Relaxed point defects in SrSiO3 (P21/c)

Each is one defect in a periodic cell, named by the atoms that it adds and removes. Nearby atoms may have rearranged, and its site needn't be the most stable one. Unless it was free, the lattice is the bulk crystal's, which may come from another functional.

Nb in place of one Si atom (NbO48Si15Sr16, charge +1), loosely relaxed in r2SCAN:
80
Lattice="7.4762 -6.0792 0.011 7.4762 6.0792 0.011 1.3358 0 12.0194" pbc="T T T"
O 9.557 -3.413 0.487
O 2.74 -0.817 0.547
O 10.137 -0.795 0.559
O 9.636 2.631 0.557
Si 5.699 3.547 1.079
Si 5.752 -2.549 1.209
O 6.415 4.977 1.223
O 6.48 -1.122 1.305
Si 10.096 -2.154 1.401
Si 10.146 3.937 1.444
Sr 8.326 -5.506 1.479
Sr 8.308 0.579 1.551
O 6.475 2.309 1.748
O 11.667 -2.563 1.831
O 6.468 -3.799 1.91
O 4.231 -2.51 1.935
Sr 4.61 0.515 1.882
Sr 11.953 0.555 1.875
O 9.28 -1.972 2.761
O 9.286 4.131 2.77
O 2.66 1.049 3.213
O 10.005 1.2 3.31
Sr 7.271 3.487 3.914
O 7.757 -5.747 4.03
O 12.604 -0.757 4.005
Sr 7.3 -2.41 4.1
O 7.615 0.538 4.164
O 5.356 -0.713 4.295
Sr 10.962 -2.549 4.477
Sr 3.51 -2.443 4.526
Si 1.814 0.838 4.54
Si 9.172 0.965 4.655
O 5.421 1.979 4.843
Si 6.112 0.533 4.947
O 12.844 2.009 4.976
Nb 13.613 0.335 5.087
O 9.089 -3.891 5.372
O 2.312 -0.394 5.51
O 9.766 -0.32 5.499
O 9.021 2.294 5.549
O 6.545 4.518 6.162
O 7.208 -2.16 6.579
O 6.492 0.406 6.561
O 14.328 0.756 6.952
Si 2.668 -0.625 7.114
Si 10.172 -0.525 7.095
O 3.471 -2.005 7.188
O 10.79 -2.003 7.167
Si 7.117 -0.829 7.457
Si 14.512 -0.772 7.52
Sr 5.21 2.485 7.503
Sr 5.345 -3.467 7.659
O 11.061 0.664 7.708
O 3.302 0.666 7.812
O 8.647 5.121 7.846
Sr 8.946 -3.616 7.868
O 8.688 -0.393 7.903
Sr 9.163 2.388 8.115
O 13.718 -1.198 8.818
O 6.3 -1.076 8.809
O 7.006 2.019 9.171
O 7.094 -4.093 9.349
Sr 11.736 -0.57 10.112
Sr 4.276 -0.532 10.107
O 4.605 2.387 10.133
O 9.854 -2.372 10.196
O 12.141 2.51 10.211
O 9.884 3.753 10.299
Sr 8.018 5.415 10.549
Sr 8.038 -0.698 10.558
Si 6.212 2.099 10.554
Si 6.232 -3.98 10.672
O 9.846 -5.057 10.839
O 9.895 1.085 10.757
Si 10.567 -3.624 10.891
Si 10.63 2.501 10.96
O 6.229 0.753 11.415
O 13.612 0.72 11.476
O 6.702 3.379 11.481
O 6.757 -2.739 11.619

Nb in place of one Si atom (NbO48Si15Sr16, charge -1), loosely relaxed in r2SCAN:
80
Lattice="7.4762 -6.0792 0.011 7.4762 6.0792 0.011 1.3358 0 12.0194" pbc="T T T"
O 9.507 -3.422 0.518
O 10.166 -0.815 0.549
O 2.738 -0.811 0.573
O 9.663 2.623 0.564
Si 5.693 3.537 1.074
Si 5.741 -2.529 1.206
O 6.395 4.973 1.196
O 6.456 -1.1 1.311
Si 10.092 -2.165 1.401
Sr 8.301 0.561 1.535
Si 10.153 3.931 1.451
Sr 8.289 -5.546 1.56
O 6.49 2.307 1.728
O 11.651 -2.641 1.807
Sr 11.954 0.587 1.837
O 6.477 -3.785 1.871
Sr 4.584 0.542 1.935
O 4.232 -2.508 1.954
O 9.279 -1.966 2.759
O 9.282 4.13 2.765
O 2.609 1.041 3.264
O 9.983 1.179 3.257
O 12.636 -0.825 3.816
Sr 7.274 3.592 3.946
O 7.726 -5.827 4.139
Sr 7.281 -2.454 4.134
O 7.667 0.403 4.208
O 5.352 -0.716 4.26
Sr 10.993 -2.61 4.422
Sr 3.467 -2.366 4.565
Si 1.722 0.831 4.591
Si 9.212 0.934 4.643
O 5.478 1.958 4.72
Si 6.139 0.508 4.926
O 12.735 2.062 4.863
Nb 13.316 0.326 5.117
O 9.085 -3.845 5.376
O 9.905 -0.246 5.536
O 9.012 2.296 5.482
O 2.347 -0.333 5.575
O 6.669 4.4 6.194
O 7.128 -2.092 6.569
O 6.417 0.434 6.553
Si 11.194 -0.361 6.659
O 14.323 0.768 6.881
O 11.061 -1.939 7.075
O 3.413 -1.997 7.216
Si 2.646 -0.588 7.182
Si 7.039 -0.785 7.519
Si 14.522 -0.744 7.475
Sr 5.272 2.481 7.484
Sr 5.341 -3.424 7.663
Sr 9.002 -3.283 7.809
O 3.293 0.706 7.876
O 11.121 0.715 7.879
O 8.637 5.194 7.917
Sr 9.112 2.126 8.031
O 8.464 -0.366 8.126
O 6.049 -1.102 8.762
O 13.692 -1.122 8.786
O 6.964 2.039 9.208
O 7.122 -3.958 9.331
Sr 11.654 -0.583 10.03
Sr 4.188 -0.528 10.123
O 9.808 -2.379 10.237
O 4.555 2.405 10.167
O 12.12 2.487 10.214
O 9.856 3.735 10.343
Sr 7.949 -0.691 10.484
Sr 7.992 5.397 10.495
Si 6.233 -3.953 10.641
Si 6.159 2.106 10.578
O 9.867 1.067 10.828
O 9.799 -5.068 10.9
Si 10.514 -3.635 10.925
Si 10.616 2.482 10.969
O 13.642 0.735 11.427
O 6.171 0.766 11.446
O 6.68 3.384 11.482
O 6.703 -2.714 11.628

Nb in place of one Si atom (NbO48Si15Sr16, charge -3, atomic moments summing to 1.6 μB), loosely relaxed in r2SCAN:
80
Lattice="7.4762 -6.0792 0.011 7.4762 6.0792 0.011 1.3358 0 12.0194" pbc="T T T"
O 9.518 -3.452 0.514
O 10.174 -0.836 0.51
O 2.707 -0.817 0.559
O 9.658 2.615 0.571
Si 5.719 3.53 1.05
O 6.46 4.949 1.086
Si 5.719 -2.491 1.153
O 6.435 -1.057 1.211
Si 10.104 -2.174 1.375
Si 10.142 3.931 1.447
Sr 8.304 -5.534 1.61
Sr 8.34 0.521 1.569
O 6.504 2.292 1.702
O 6.492 -3.74 1.764
O 11.666 -2.649 1.761
O 4.233 -2.468 1.945
Sr 4.6 0.56 1.907
Sr 12.077 0.56 1.956
O 9.272 -1.985 2.725
O 9.277 4.109 2.765
O 2.724 1.013 3.277
O 10.038 1.089 3.29
O 12.801 -0.977 3.699
O 7.759 -5.486 4.018
Sr 7.279 3.626 4.012
Sr 7.268 -2.692 4.206
O 5.398 -0.71 4.209
O 7.666 0.507 4.17
Sr 11.052 -2.461 4.398
Sr 3.531 -2.386 4.565
Si 1.77 0.894 4.579
Si 9.231 0.909 4.671
O 5.468 1.966 4.749
Si 6.153 0.516 4.901
O 12.763 2.138 4.877
Nb 13.237 0.229 5.238
O 9.291 -3.803 5.418
O 9.078 2.297 5.477
O 2.252 -0.361 5.564
O 9.761 -0.308 5.616
O 6.756 4.298 6.327
O 6.416 0.408 6.53
O 7.16 -2.113 6.603
Si 11.174 -0.332 6.685
O 14.541 0.763 6.908
O 3.455 -1.986 7.18
Si 2.634 -0.608 7.159
O 11.003 -1.861 7.34
Sr 5.221 2.502 7.405
Si 7.021 -0.795 7.527
Si 14.577 -0.732 7.529
Sr 5.34 -3.526 7.581
Sr 8.979 -3.338 7.814
O 3.284 0.694 7.844
O 11.009 0.776 7.909
Sr 9.055 2.185 7.984
O 8.693 5.11 7.993
O 8.402 -0.315 8.181
O 6.005 -1.115 8.748
O 13.719 -1.013 8.854
O 6.886 2.074 9.153
O 7.088 -3.958 9.349
Sr 11.548 -0.635 9.905
Sr 4.148 -0.574 10.089
O 4.506 2.504 10.137
O 12.075 2.396 10.21
O 9.71 -2.385 10.301
O 9.838 3.691 10.352
Sr 7.892 -0.671 10.496
Si 6.099 2.135 10.53
Sr 7.977 5.415 10.543
Si 6.197 -3.961 10.655
O 9.817 -5.077 10.861
Si 10.484 -3.627 10.928
O 9.812 1.032 10.893
Si 10.587 2.434 10.984
O 6.068 0.779 11.375
O 13.691 0.78 11.52
O 6.687 3.357 11.458
O 6.599 -2.651 11.59

Nb in place of one Si atom (NbO48Si15Sr16, charge -2, atomic moments summing to 0.9 μB), loosely relaxed in r2SCAN:
80
Lattice="7.4762 -6.0792 0.011 7.4762 6.0792 0.011 1.3358 0 12.0194" pbc="T T T"
O 9.511 -3.436 0.506
O 10.167 -0.825 0.534
O 2.735 -0.82 0.57
O 9.661 2.617 0.573
Si 5.7 3.527 1.063
Si 5.735 -2.52 1.188
O 6.418 4.957 1.153
O 6.451 -1.089 1.273
Si 10.091 -2.173 1.387
Si 10.156 3.926 1.456
Sr 8.301 -5.54 1.578
Sr 8.323 0.544 1.561
O 6.494 2.295 1.711
O 6.48 -3.78 1.823
O 11.652 -2.646 1.787
Sr 4.595 0.542 1.928
Sr 12.02 0.537 1.9
O 4.238 -2.5 1.958
O 9.264 -1.984 2.739
O 9.292 4.108 2.773
O 2.67 1.037 3.275
O 10.026 1.12 3.292
O 12.716 -0.954 3.82
O 7.728 -5.702 4.015
Sr 7.274 3.627 3.979
Sr 7.268 -2.551 4.193
O 7.648 0.471 4.164
O 5.367 -0.717 4.256
Sr 10.996 -2.595 4.412
Sr 3.504 -2.4 4.581
Si 1.709 0.835 4.563
Si 9.201 0.916 4.659
O 5.464 1.963 4.743
Si 6.14 0.516 4.919
O 12.802 2.14 4.99
Nb 13.235 0.28 5.187
O 9.136 -3.852 5.382
O 9.037 2.292 5.482
O 2.272 -0.369 5.558
O 9.747 -0.306 5.588
O 6.712 4.36 6.256
O 6.436 0.432 6.543
O 7.179 -2.085 6.609
Si 11.128 -0.353 6.637
O 14.411 0.778 6.908
O 11.013 -1.922 7.146
O 3.429 -1.987 7.203
Si 2.63 -0.596 7.159
Sr 5.263 2.509 7.441
Si 7.054 -0.769 7.536
Si 14.542 -0.728 7.5
Sr 5.358 -3.443 7.63
Sr 8.988 -3.348 7.802
O 3.284 0.706 7.833
O 11.074 0.738 7.865
Sr 9.095 2.165 8.014
O 8.659 5.162 7.959
O 8.445 -0.303 8.179
O 6.041 -1.097 8.76
O 13.696 -1.076 8.816
O 6.935 2.067 9.183
O 7.108 -3.972 9.353
Sr 11.606 -0.59 9.969
Sr 4.17 -0.545 10.101
O 4.534 2.438 10.144
O 12.098 2.462 10.212
O 9.771 -2.379 10.254
O 9.844 3.725 10.361
Sr 7.93 -0.683 10.501
Sr 7.974 5.409 10.516
Si 6.134 2.119 10.553
Si 6.211 -3.957 10.655
O 9.804 -5.071 10.871
Si 10.502 -3.632 10.915
O 9.846 1.058 10.856
Si 10.602 2.469 10.982
O 6.129 0.774 11.414
O 13.641 0.753 11.476
O 6.674 3.376 11.472
O 6.661 -2.687 11.615

Nb in place of one Si atom (NbO48Si15Sr16, atomic moments summing to 0.8 μB), loosely relaxed in r2SCAN:
80
Lattice="7.4762 -6.0792 0.011 7.4762 6.0792 0.011 1.3358 0 12.0194" pbc="T T T"
O 9.516 -3.421 0.49
O 2.728 -0.812 0.537
O 10.148 -0.811 0.564
O 9.653 2.626 0.552
Si 5.69 3.541 1.069
Si 5.748 -2.524 1.191
O 6.39 4.979 1.205
O 6.472 -1.095 1.268
Si 10.085 -2.172 1.401
Si 10.147 3.941 1.433
Sr 8.305 -5.531 1.538
Sr 8.311 0.579 1.562
O 6.485 2.31 1.725
O 11.65 -2.629 1.802
O 6.47 -3.777 1.877
O 4.234 -2.485 1.929
Sr 4.592 0.541 1.893
Sr 11.96 0.563 1.865
O 9.278 4.125 2.75
O 9.266 -1.986 2.759
O 2.637 1.017 3.236
O 10.015 1.197 3.294
O 12.565 -0.825 3.917
Sr 7.256 3.581 3.938
O 7.766 -5.843 4.096
Sr 7.267 -2.476 4.124
O 7.643 0.541 4.174
O 5.382 -0.697 4.259
Sr 10.954 -2.571 4.468
Sr 3.504 -2.382 4.527
Si 1.765 0.807 4.564
Si 9.195 0.986 4.65
O 5.433 1.985 4.808
Si 6.13 0.545 4.929
O 12.761 2.118 5.019
Nb 13.434 0.363 5.057
O 9.088 -3.884 5.358
O 9.808 -0.28 5.513
O 9.05 2.318 5.537
O 2.385 -0.36 5.555
O 6.652 4.41 6.197
O 7.201 -2.145 6.581
O 6.478 0.418 6.551
O 14.426 0.78 6.893
Si 10.162 -0.506 7.117
O 3.493 -1.988 7.246
O 10.768 -1.989 7.192
Si 2.7 -0.601 7.155
Si 7.099 -0.816 7.455
Si 14.546 -0.739 7.466
Sr 5.242 2.554 7.469
Sr 5.351 -3.512 7.622
Sr 8.924 -3.641 7.834
O 11.016 0.678 7.787
O 8.664 -0.373 7.895
O 3.344 0.688 7.852
O 8.682 5.158 7.888
Sr 9.14 2.438 8.083
O 13.727 -1.12 8.784
O 6.29 -1.049 8.812
O 6.99 2.039 9.167
O 7.085 -4.061 9.344
Sr 11.738 -0.581 10.098
Sr 4.261 -0.539 10.092
O 4.588 2.434 10.138
O 9.823 -2.362 10.21
O 12.122 2.523 10.198
O 9.854 3.739 10.315
Sr 8.024 -0.676 10.549
Si 6.188 2.115 10.546
Sr 8.002 5.433 10.522
Si 6.213 -3.96 10.658
O 9.837 -5.056 10.821
O 9.893 1.07 10.787
Si 10.542 -3.618 10.89
Si 10.619 2.493 10.96
O 6.196 0.769 11.405
O 13.595 0.738 11.46
O 6.699 3.39 11.466
O 6.73 -2.716 11.606
